Relaxed structures from a DFT study of these cases:
- an O vacancy with added 2 H near the interface of amorphous HfO2 on amorphous InGa3Zn2O8
- an O vacancy near the interface of amorphous HfO2 on amorphous InGa3Zn2O8

They can include metastable forms and reference structures, such as a clean host or a free molecule. Learned potentials proposed many of the starting structures, and made any amorphous part.

A periodic cell (Ga30H2Hf40In10O159Zn20, charge +4), relaxed in r2SCAN:
261
Lattice="11 0 0 0 11 0 0 0 25.96" pbc="T T T"
Ga 0.85 4.836 0.251
O 0.645 1.325 0.35
Ga 1.827 9.355 0.548
O 4.312 0.01 0.648
O 4.436 5.831 0.595
O 0.595 8.004 0.797
O 3.487 8.491 0.859
O 10.276 5.818 0.959
Zn 4.832 1.904 1.064
In 9.748 2.417 1.103
O 7.703 9.963 1.319
O 1.854 5.483 1.703
Zn 7.304 0.823 1.768
O 7.131 5.785 1.793
Zn 7.069 7.938 1.802
In 9.788 9.813 1.849
O 1.03 10.353 1.923
Ga 1.423 1.277 2.125
Ga 4.51 9.761 2.083
O 3.177 2.011 2.176
O 6.337 2.497 2.211
Ga 0.559 6.767 2.296
O 9.027 7.766 2.284
O 0.607 3.018 2.36
In 3.521 6.731 2.421
O 9.348 0.859 2.505
Ga 8.917 5.606 2.522
O 8.949 3.717 2.565
Zn 2.647 3.809 2.723
Zn 5.999 4.381 2.685
O 5.235 8.052 2.844
O 5.769 10.991 3.002
O 1.778 7.855 3.126
O 4.248 4.879 3.372
O 3.346 10.158 3.454
O 10.616 5.801 3.562
Zn 4.082 0.98 3.699
Ga 1.535 9.642 3.726
Zn 7.844 2.686 3.765
Ga 0.157 4.05 3.87
O 10.323 9.602 3.976
O 1.198 0.738 4.059
O 8.212 6.042 4.283
In 10.131 0.732 4.542
In 9.078 7.927 4.487
Ga 6.748 10.611 4.485
O 1.893 4.226 4.572
Ga 5.452 7.856 4.707
O 7.117 8.848 4.67
O 6.547 3.657 4.834
O 3.481 6.867 4.874
O 8.038 0.954 4.952
O 10.188 2.945 5.002
O 3.737 1.96 5.247
Ga 3.452 5.025 5.175
Ga 7.236 5.188 5.532
O 1.633 9.295 5.587
O 5.912 6.418 5.713
O 5.912 0.18 6.018
In 1.964 1.22 6
Zn 5.131 2.904 6.1
Ga 2.769 7.997 6.116
O 4.587 8.653 6.35
O 9.729 7.875 6.464
O 10.843 0.291 6.562
Zn 0.03 9.274 6.678
Ga 7.479 1.038 6.808
Ga 10.463 3.35 6.779
O 4.124 4.497 6.834
Ga 4.761 10.327 7.137
O 1.099 2.645 7.26
O 7.927 5.142 7.255
O 10.521 5.1 7.278
Zn 5.654 7.182 7.417
O 3.061 10.991 7.394
O 6.349 2.328 7.514
O 9.123 2.259 7.569
Ga 9.125 6.568 7.606
O 2.049 7.402 7.705
O 8.339 10.695 7.809
Ga 9.962 0.571 8.223
Zn 0.941 5.845 8.208
O 7.393 7.579 8.276
In 7.736 3.559 8.65
O 0.396 9.798 8.654
O 5.786 10.363 8.662
Ga 4.234 4.612 8.764
O 4.57 6.582 8.91
Ga 7.473 9.36 8.882
Ga 2.208 10.289 8.877
Zn 1.782 2.581 8.977
O 3.796 2.82 9.149
Zn 5.465 1.507 9.156
O 10.204 6.856 9.198
Ga 2.858 7.346 9.44
O 2.367 5.421 9.555
O 3.479 9.131 9.557
O 6.057 4.542 9.672
O 1.978 0.73 9.954
O 7.203 1.964 10.019
Ga 10.734 8.646 9.989
O 9.934 0.978 10.054
O 8.967 9.248 10.136
In 6.343 6.602 10.202
O 8.864 4.125 10.457
O 6.461 8.804 10.545
O 1.346 7.813 10.604
Ga 4.888 9.866 10.635
O 1.1 3.078 10.704
Ga 9.568 5.846 10.662
O 4.895 0.696 10.835
Ga 8.32 0.895 10.998
Zn 0.533 0.422 11.151
In 3.321 1.96 11.187
Ga 1.817 4.734 11.292
O 8.159 6.793 11.257
Zn 7.093 3.451 11.438
O 0.017 5.3 11.645
O 3.496 3.995 11.684
Ga 8 8.7 11.719
In 10.22 3.126 11.941
O 5.109 6.638 11.907
O 0.083 9.598 11.873
O 7.986 10.594 12.275
O 4.513 9.342 12.364
O 8.169 2.084 12.5
Ga 4.651 5.043 12.542
Ga 1.1 8.045 12.485
O 10.818 1.265 12.789
O 2.652 0.911 12.858
O 2.14 6.332 12.853
O 6.136 4.019 12.972
Zn 5.681 8.045 13.18
Zn 10.005 10.444 13.246
O 1.245 3.658 13.299
O 10.563 7.348 13.355
O 7.59 8.219 13.468
Zn 3.372 10.224 13.49
O 9.678 4.219 13.747
Hf 0.297 5.484 13.797
Hf 7.361 0.858 14.069
Hf 1.405 1.864 14.078
O 2.033 8.617 14.085
O 4.29 5.186 14.437
Zn 8.895 7.279 14.5
Hf 3.152 6.902 14.69
O 5.605 1.991 14.794
O 8.845 10.695 14.795
Hf 5.779 3.972 14.96
O 4.931 7.875 14.992
O 0.508 10.994 15.138
O 6.068 10.591 15.19
O 8.322 2.158 15.342
O 7.398 5.063 15.361
O 1.674 5.62 15.364
O 3.244 10.51 15.404
O 2.824 2.279 15.542
O 0.053 2.462 15.604
O 10.12 5.927 15.575
Hf 9.315 3.98 15.736
Hf 1.534 9.525 16.038
Hf 4.546 0.816 16.134
Hf 9.86 0.89 16.087
O 7.894 7.625 16.307
Hf 6.15 8.904 16.345
O 2.608 7.673 16.589
O 10.934 8.169 16.673
Hf 0.686 6.263 17.02
Hf 1.758 3.038 17.114
O 10.986 4.19 17.143
O 5.617 4.267 17.215
Hf 7.016 5.872 17.228
O 10.058 10.457 17.535
O 6.003 1.216 17.57
O 8.482 4.555 17.599
O 5.445 7.312 17.625
O 4.818 9.883 17.585
Hf 9.206 8.605 17.762
O 2.214 10.075 17.841
O 3.529 1.972 17.896
O 9.478 1.961 17.874
O 7.449 9.695 17.886
O 2.205 4.871 18.022
Hf 3.617 8.32 18.315
O 1.038 1.7 18.418
Hf 5.298 2.779 18.681
H 4.274 5.823 18.836
O 7.994 6.955 18.846
Hf 9.956 3.762 18.906
O 10.674 5.91 18.875
O 1.719 7.594 19.07
Hf 10.156 0.567 19.243
Hf 6.547 0.049 19.255
Hf 2.704 0.542 19.3
H 7.335 7.465 19.346
O 10.091 8.47 19.539
O 3.932 6.324 19.593
O 6.986 2.188 19.732
Hf 1.703 5.666 19.886
O 4.684 1.014 19.956
O 3.375 9.518 20.038
O 8.448 10.878 20.107
O 0.63 3.978 20.24
O 8.703 4.612 20.206
O 0.844 10.859 20.181
O 4.676 3.696 20.381
O 9.862 2.177 20.484
Hf 9.48 6.508 20.546
Hf 0.938 8.833 20.573
O 6.209 9.83 20.909
O 2.43 1.864 20.99
O 0.386 6.842 21.285
O 8.067 7.727 21.307
Hf 7.613 3.267 21.357
Hf 0.575 2.386 21.563
Hf 4.62 5.375 21.557
O 2.57 5.612 21.696
Hf 8.182 9.681 21.832
O 6.639 4.982 21.882
Hf 4.402 9.135 21.862
O 10.329 9.506 21.933
Hf 4.243 2.042 22.013
O 5.285 7.27 21.997
O 2.303 8.472 22.099
O 4.234 0.051 22.487
O 6.238 2.19 22.507
O 9.152 5.728 22.463
O 8.693 2.88 22.998
O 4.183 3.975 22.969
Hf 7.288 6.711 22.993
O 0.478 3.553 23.125
Hf 1.591 6.803 23.116
O 0.476 0.975 23.171
O 7.297 8.72 23.493
O 8.736 10.788 23.492
Hf 10.729 10.188 23.787
O 3.166 1.739 23.985
Hf 9.614 4.449 23.991
O 0.308 8.215 23.965
O 4.301 9.003 23.972
O 3.165 6.393 24.259
O 5.832 5.971 24.402
Hf 7.108 2.206 24.466
O 0.325 5.815 24.55
O 6.084 0.317 24.647
Hf 3.929 10.912 24.583
Hf 1.272 2.212 24.664
O 8.514 6.452 24.745
Hf 4.133 4.513 24.945
O 1.906 10.294 24.926
O 8.019 3.909 25.168
Hf 7.531 10.002 25.181
Hf 4.662 7.51 25.311
O 5.417 3.006 25.43
Hf 10.186 7.373 25.448
O 10.675 3.489 25.526
O 2.32 3.837 25.5
O 9.639 9.432 25.523
O 8.23 1.23 25.864
Zn 7.108 5.443 25.894
O 6.345 8.369 25.935

A periodic cell (Ga30H2Hf40In10O159Zn20, charge +4), relaxed in HSE06:
261
Lattice="11 0 0 0 11 0 0 0 25.96" pbc="T T T"
Ga 0.85 4.852 0.233
O 0.649 1.335 0.361
O 4.32 0.016 0.645
O 4.427 5.849 0.585
Ga 1.823 9.359 0.555
O 0.602 8.002 0.791
O 3.489 8.504 0.851
O 10.279 5.833 0.951
Zn 4.826 1.912 1.067
In 9.761 2.419 1.115
O 7.718 9.967 1.311
O 1.851 5.479 1.691
Zn 7.311 0.827 1.76
O 7.14 5.785 1.798
Zn 7.069 7.937 1.803
In 9.779 9.815 1.864
O 1.015 10.35 1.929
Ga 1.419 1.272 2.136
Ga 4.508 9.765 2.079
O 3.169 2.011 2.182
O 6.332 2.492 2.221
Ga 0.561 6.76 2.287
O 9.027 7.774 2.302
O 0.603 3.001 2.381
In 3.52 6.731 2.402
O 9.351 0.863 2.512
Ga 8.922 5.606 2.532
O 8.947 3.718 2.558
Zn 2.637 3.813 2.72
Zn 6.002 4.381 2.697
O 5.22 8.052 2.844
O 5.767 10.984 3.002
O 1.785 7.847 3.108
O 4.239 4.893 3.364
O 3.335 10.163 3.436
O 10.624 5.784 3.545
Zn 4.074 0.979 3.695
Ga 1.537 9.631 3.721
Zn 7.849 2.685 3.769
Ga 0.16 4.043 3.878
O 10.3 9.605 3.979
O 1.193 0.726 4.075
O 8.235 6.043 4.297
In 10.129 0.725 4.546
In 9.057 7.94 4.493
Ga 6.742 10.61 4.484
O 1.896 4.23 4.572
Ga 5.438 7.851 4.704
O 7.102 8.848 4.658
O 6.554 3.673 4.831
O 3.484 6.871 4.881
O 8.036 0.945 4.956
O 10.195 2.936 5.007
Ga 3.448 5.035 5.165
O 3.741 1.935 5.262
Ga 7.243 5.198 5.537
O 1.617 9.269 5.573
O 5.92 6.425 5.71
O 5.91 0.17 6.017
In 1.965 1.218 5.998
Zn 5.133 2.909 6.096
Ga 2.768 7.999 6.117
O 4.581 8.654 6.344
O 9.717 7.87 6.461
O 10.82 0.281 6.567
Zn 0.025 9.271 6.682
Ga 7.466 1.028 6.804
Ga 10.464 3.343 6.782
O 4.123 4.5 6.821
Ga 4.756 10.324 7.134
O 1.089 2.614 7.261
O 7.935 5.137 7.257
O 10.526 5.091 7.273
Zn 5.651 7.186 7.415
O 3.049 10.972 7.383
O 6.354 2.323 7.514
O 9.119 2.268 7.576
Ga 9.13 6.56 7.604
O 2.058 7.398 7.702
O 8.32 10.699 7.817
Ga 9.937 0.582 8.212
Zn 0.938 5.856 8.2
O 7.383 7.577 8.277
In 7.73 3.558 8.655
O 0.411 9.779 8.658
O 5.778 10.355 8.655
Ga 4.243 4.616 8.751
O 4.564 6.581 8.911
Ga 7.468 9.351 8.881
Ga 2.21 10.286 8.879
Zn 1.799 2.566 8.973
Zn 5.473 1.508 9.163
O 3.8 2.832 9.158
O 10.198 6.843 9.198
Ga 2.854 7.344 9.438
O 2.364 5.416 9.545
O 6.06 4.556 9.643
O 3.471 9.128 9.566
O 1.99 0.727 9.957
O 9.921 0.955 10.041
O 7.202 1.979 10.033
Ga 10.739 8.641 9.989
O 8.966 9.227 10.129
In 6.335 6.6 10.2
O 8.868 4.118 10.47
O 6.457 8.802 10.54
O 1.345 7.8 10.607
Ga 4.882 9.861 10.635
O 1.068 3.071 10.686
Ga 9.566 5.838 10.663
O 4.887 0.69 10.828
Ga 8.322 0.909 11.001
Zn 0.525 0.426 11.134
In 3.329 1.954 11.189
O 8.152 6.786 11.235
Ga 1.8 4.71 11.254
Zn 7.118 3.461 11.462
O 0.025 5.305 11.642
O 3.468 3.985 11.691
Ga 7.997 8.695 11.701
O 5.118 6.614 11.906
O 0.086 9.59 11.86
In 10.232 3.132 11.963
O 7.997 10.597 12.265
O 4.516 9.342 12.362
O 8.18 2.08 12.509
Ga 4.627 5.033 12.546
Ga 1.097 8.04 12.487
O 10.827 1.264 12.781
O 2.66 0.924 12.857
O 2.142 6.346 12.875
O 6.104 3.998 12.974
Zn 5.682 8.037 13.17
Zn 9.995 10.456 13.218
O 1.228 3.647 13.296
O 10.566 7.34 13.353
O 7.596 8.215 13.445
Zn 3.369 10.226 13.484
O 9.678 4.228 13.744
Hf 0.311 5.482 13.793
Hf 7.369 0.856 14.076
Hf 1.409 1.857 14.085
O 2.026 8.624 14.09
O 4.289 5.189 14.438
Zn 8.898 7.282 14.489
Hf 3.148 6.906 14.693
O 5.616 1.986 14.817
O 8.854 10.701 14.79
Hf 5.768 3.967 14.965
O 4.932 7.873 14.986
O 0.516 0.005 15.151
O 6.078 10.589 15.196
O 8.335 2.153 15.343
O 7.389 5.047 15.366
O 1.676 5.622 15.367
O 3.235 10.524 15.4
O 2.817 2.29 15.546
O 0.053 2.466 15.604
O 10.13 5.919 15.571
Hf 9.32 3.98 15.732
Hf 1.538 9.524 16.038
Hf 4.56 0.795 16.146
Hf 9.866 0.89 16.086
O 7.896 7.621 16.311
Hf 6.147 8.892 16.346
O 2.6 7.678 16.587
O 10.93 8.166 16.683
Hf 0.68 6.256 17.014
Hf 1.759 3.035 17.117
O 10.988 4.186 17.146
O 5.622 4.264 17.225
Hf 7.019 5.863 17.229
O 10.042 10.456 17.535
O 6.005 1.207 17.588
O 8.492 4.556 17.594
O 5.448 7.31 17.621
O 4.808 9.878 17.555
Hf 9.199 8.604 17.767
O 2.224 10.066 17.843
O 3.533 1.967 17.896
O 9.493 1.962 17.874
O 7.437 9.682 17.899
O 2.197 4.873 18.022
Hf 3.611 8.327 18.313
O 1.048 1.686 18.415
Hf 5.298 2.77 18.692
H 4.276 5.821 18.836
O 7.992 6.95 18.849
Hf 9.961 3.761 18.908
O 10.682 5.904 18.884
O 1.727 7.598 19.084
Hf 10.17 0.569 19.237
Hf 6.563 0.053 19.27
Hf 2.708 0.537 19.302
H 7.335 7.458 19.347
O 10.086 8.459 19.543
O 3.933 6.316 19.591
O 6.989 2.188 19.743
Hf 1.699 5.668 19.884
O 4.688 1.022 19.959
O 3.412 9.525 20.029
O 8.461 10.876 20.108
O 0.635 3.975 20.244
O 8.704 4.605 20.205
O 0.853 10.846 20.172
O 4.694 3.698 20.391
O 9.889 2.17 20.476
Hf 9.477 6.502 20.547
Hf 0.92 8.827 20.577
O 6.225 9.844 20.923
O 2.433 1.859 20.992
O 0.383 6.841 21.289
O 8.073 7.728 21.313
Hf 7.592 3.285 21.365
Hf 0.582 2.388 21.567
Hf 4.615 5.385 21.557
O 2.568 5.619 21.692
Hf 8.193 9.681 21.836
O 6.631 5.001 21.88
Hf 4.41 9.146 21.861
O 10.336 9.51 21.939
Hf 4.243 2.047 22.017
O 5.283 7.278 21.997
O 2.308 8.475 22.082
O 4.237 0.058 22.493
O 6.232 2.205 22.52
O 9.141 5.722 22.46
O 8.681 2.89 22.991
O 4.179 3.983 22.965
Hf 7.288 6.717 22.995
O 0.468 3.546 23.134
Hf 1.6 6.816 23.11
O 0.48 0.98 23.18
O 7.307 8.724 23.493
O 8.748 10.78 23.498
Hf 10.738 10.192 23.793
O 3.163 1.741 23.987
Hf 9.617 4.449 23.986
O 0.322 8.223 23.965
O 4.299 9.014 23.969
O 3.174 6.401 24.249
O 5.835 5.982 24.407
Hf 7.104 2.217 24.473
O 0.327 5.822 24.538
Hf 3.933 10.919 24.585
O 6.094 0.323 24.653
Hf 1.272 2.22 24.673
O 8.525 6.459 24.738
Hf 4.132 4.527 24.936
O 1.91 10.303 24.939
O 8.018 3.92 25.152
Hf 7.541 10.005 25.179
Hf 4.665 7.522 25.307
O 5.411 3.02 25.433
Hf 10.196 7.379 25.442
O 10.674 3.497 25.536
O 2.319 3.849 25.487
O 9.649 9.431 25.524
O 8.234 1.252 25.869
Zn 7.126 5.453 25.894
O 6.347 8.377 25.936

A periodic cell (Ga30H2Hf40In10O159Zn20, charge +3, net moment 1 μB), relaxed in HSE06:
261
Lattice="11 0 0 0 11 0 0 0 25.96" pbc="T T T"
Ga 0.84 4.851 0.208
O 0.643 1.337 0.367
Ga 1.821 9.346 0.549
O 4.424 5.836 0.585
O 4.299 0.014 0.651
O 0.613 7.977 0.761
O 10.259 5.831 0.941
O 3.489 8.493 0.852
Zn 4.806 1.906 1.067
In 9.76 2.426 1.115
O 7.696 9.964 1.31
O 1.834 5.473 1.677
Zn 7.298 0.827 1.75
O 7.142 5.787 1.774
Zn 7.062 7.936 1.813
In 9.761 9.822 1.857
O 1.001 10.337 1.922
Ga 1.409 1.268 2.134
Ga 4.496 9.763 2.077
O 3.156 2.012 2.188
O 6.315 2.498 2.221
Ga 0.545 6.756 2.27
O 9.028 7.78 2.299
O 0.591 2.998 2.386
In 3.506 6.736 2.381
O 9.342 0.864 2.511
Ga 8.914 5.602 2.524
O 8.933 3.716 2.561
Zn 2.624 3.819 2.709
Zn 5.981 4.396 2.658
O 5.213 8.053 2.844
O 5.752 10.989 3
O 1.767 7.842 3.099
O 4.229 4.905 3.354
O 3.32 10.158 3.434
O 10.613 5.784 3.537
Zn 4.054 0.975 3.702
Ga 1.519 9.627 3.716
Zn 7.81 2.69 3.756
Ga 0.153 4.046 3.877
O 10.291 9.614 3.975
O 1.183 0.727 4.07
O 8.216 6.053 4.281
In 10.118 0.736 4.542
In 9.051 7.946 4.487
Ga 6.734 10.617 4.478
O 1.89 4.242 4.563
Ga 5.421 7.86 4.703
O 7.093 8.855 4.653
O 6.536 3.682 4.831
O 3.475 6.887 4.88
O 8.025 0.955 4.951
O 10.198 2.946 5.016
Ga 3.439 5.052 5.155
O 3.723 1.934 5.268
Ga 7.232 5.207 5.527
O 1.606 9.273 5.568
O 5.914 6.44 5.711
O 5.897 0.185 6.005
In 1.943 1.224 6.005
Zn 5.113 2.92 6.095
Ga 2.761 8.01 6.123
O 4.572 8.671 6.339
O 9.72 7.878 6.45
O 10.815 0.293 6.562
Zn 0.02 9.282 6.687
Ga 7.453 1.037 6.801
Ga 10.456 3.363 6.791
O 4.106 4.515 6.81
Ga 4.745 10.342 7.13
O 7.941 5.15 7.238
O 1.074 2.622 7.273
O 10.526 5.109 7.289
Zn 5.657 7.209 7.415
O 3.033 10.978 7.384
O 6.346 2.336 7.505
O 9.11 2.284 7.575
Ga 9.121 6.581 7.603
O 2.041 7.423 7.707
O 8.32 10.712 7.806
Ga 9.93 0.601 8.211
Zn 0.925 5.879 8.235
O 7.397 7.602 8.259
In 7.717 3.581 8.65
O 5.784 10.379 8.633
Ga 4.238 4.644 8.744
O 0.395 9.806 8.666
O 4.552 6.615 8.895
Ga 7.456 9.373 8.878
Ga 2.201 10.311 8.893
Zn 1.793 2.611 8.984
O 3.789 2.859 9.144
Zn 5.465 1.538 9.155
O 10.188 6.878 9.199
Ga 2.85 7.368 9.44
O 6.046 4.597 9.588
O 2.36 5.448 9.565
O 3.463 9.153 9.571
O 1.968 0.757 9.962
O 9.897 0.977 10.041
O 7.186 2.019 10.039
Ga 10.72 8.665 9.998
In 6.329 6.619 10.199
O 8.952 9.282 10.151
O 8.864 4.152 10.446
O 6.433 8.808 10.511
O 1.332 7.829 10.602
O 1.076 3.114 10.7
Ga 9.555 5.868 10.669
Ga 4.873 9.878 10.653
O 4.857 0.703 10.789
Ga 8.293 0.913 11.001
Zn 0.492 0.437 11.12
In 3.324 1.975 11.191
O 8.145 6.829 11.222
Ga 1.815 4.753 11.305
Zn 7.165 3.467 11.484
O 3.494 4.006 11.674
O 0.008 5.332 11.651
Ga 7.962 8.762 11.71
In 10.234 3.14 11.945
O 5.097 6.644 11.886
O 0.096 9.61 11.876
O 7.747 10.652 12.224
O 4.504 9.363 12.373
O 8.273 2.099 12.489
Ga 4.669 5.042 12.53
Ga 1.113 8.048 12.487
O 10.905 1.298 12.784
O 2.732 0.949 12.893
O 6.155 4.048 12.949
O 2.132 6.358 12.853
Zn 5.673 8.05 13.171
O 1.284 3.708 13.293
O 10.573 7.38 13.382
O 7.584 8.235 13.43
Zn 10.299 10.438 13.426
Zn 3.401 10.237 13.554
O 9.717 4.212 13.741
Hf 0.294 5.513 13.804
Hf 7.386 0.816 14.043
Hf 1.463 1.927 14.062
O 2.048 8.633 14.093
O 4.315 5.226 14.404
Zn 8.869 7.31 14.503
Hf 3.163 6.916 14.691
O 8.884 10.684 14.742
O 5.661 2.014 14.766
Hf 5.795 4.003 14.988
O 4.91 7.925 14.977
O 0.507 10.906 15.075
O 6.087 10.617 15.224
O 8.392 2.128 15.323
O 7.434 5.043 15.403
O 1.678 5.643 15.362
O 2.9 2.323 15.523
O 3.265 10.54 15.475
O 0.167 2.371 15.642
O 10.116 5.926 15.578
Hf 9.273 3.986 15.72
Hf 4.576 0.898 16.127
Hf 9.888 0.865 16.085
Hf 1.547 9.5 16.083
O 7.841 7.672 16.264
Hf 6.132 8.91 16.374
O 2.623 7.691 16.595
O 10.938 8.145 16.697
Hf 0.672 6.249 17.012
Hf 1.805 3.031 17.108
O 5.552 4.196 17.077
O 10.994 4.157 17.102
Hf 7.037 5.885 17.363
O 10.099 10.441 17.527
O 5.998 1.265 17.587
O 8.489 4.413 17.599
O 5.416 7.306 17.601
O 4.871 9.89 17.726
Hf 9.135 8.541 17.764
O 9.507 1.911 17.872
O 3.541 1.989 17.898
O 7.463 9.727 17.855
O 2.217 10.068 17.875
O 2.193 4.858 18.02
Hf 3.624 8.309 18.345
O 1.051 1.756 18.456
Hf 5.358 2.87 18.687
O 8.271 6.896 18.683
Hf 10.021 3.695 18.845
O 10.746 5.843 18.888
H 4.436 5.915 18.881
O 1.739 7.577 19.082
Hf 6.473 0.019 19.226
Hf 10.113 0.503 19.246
Hf 2.701 0.569 19.296
H 7.793 4.812 19.504
O 10.137 8.498 19.547
O 3.94 6.341 19.596
O 6.965 2.156 19.781
Hf 1.702 5.642 19.879
O 4.658 1.003 19.966
O 8.573 4.607 20.09
O 3.336 9.504 20.075
O 8.403 10.851 20.1
O 0.827 10.874 20.179
O 0.602 3.965 20.285
O 4.557 3.62 20.41
Hf 9.486 6.609 20.433
O 9.828 2.177 20.468
Hf 0.975 8.842 20.56
O 6.186 9.829 20.934
O 2.4 1.829 21.023
O 0.391 6.866 21.267
O 8.088 7.732 21.323
Hf 7.589 3.176 21.421
Hf 4.629 5.351 21.511
Hf 0.544 2.349 21.558
O 2.584 5.625 21.689
Hf 8.149 9.673 21.828
O 6.625 4.914 21.898
Hf 4.408 9.129 21.872
O 10.315 9.534 21.929
Hf 4.216 2.038 21.993
O 5.294 7.24 22.005
O 2.304 8.477 22.126
O 9.136 5.617 22.336
O 4.223 0.043 22.501
O 6.226 2.168 22.538
Hf 7.285 6.677 22.931
O 8.694 2.807 23.029
O 4.183 3.974 22.96
O 0.458 3.52 23.123
Hf 1.595 6.812 23.091
O 0.455 0.964 23.193
O 7.276 8.691 23.492
O 8.708 10.761 23.507
Hf 10.701 10.18 23.773
Hf 9.613 4.449 23.942
O 3.146 1.735 23.993
O 0.294 8.214 23.951
O 4.307 9.006 23.979
O 3.155 6.395 24.263
O 5.833 5.971 24.404
Hf 7.102 2.204 24.502
O 0.314 5.811 24.519
O 8.55 6.427 24.649
Hf 3.916 10.913 24.581
O 6.087 0.309 24.681
Hf 1.257 2.213 24.666
Hf 4.125 4.516 24.919
O 1.911 10.292 24.941
O 8.005 3.93 25.12
Hf 7.514 9.964 25.169
Hf 4.666 7.499 25.292
O 5.4 3.011 25.444
Hf 10.184 7.372 25.425
O 10.659 3.498 25.524
O 2.309 3.844 25.478
O 9.623 9.41 25.528
O 8.236 1.269 25.896
Zn 7.13 5.466 25.864
O 6.352 8.342 25.943
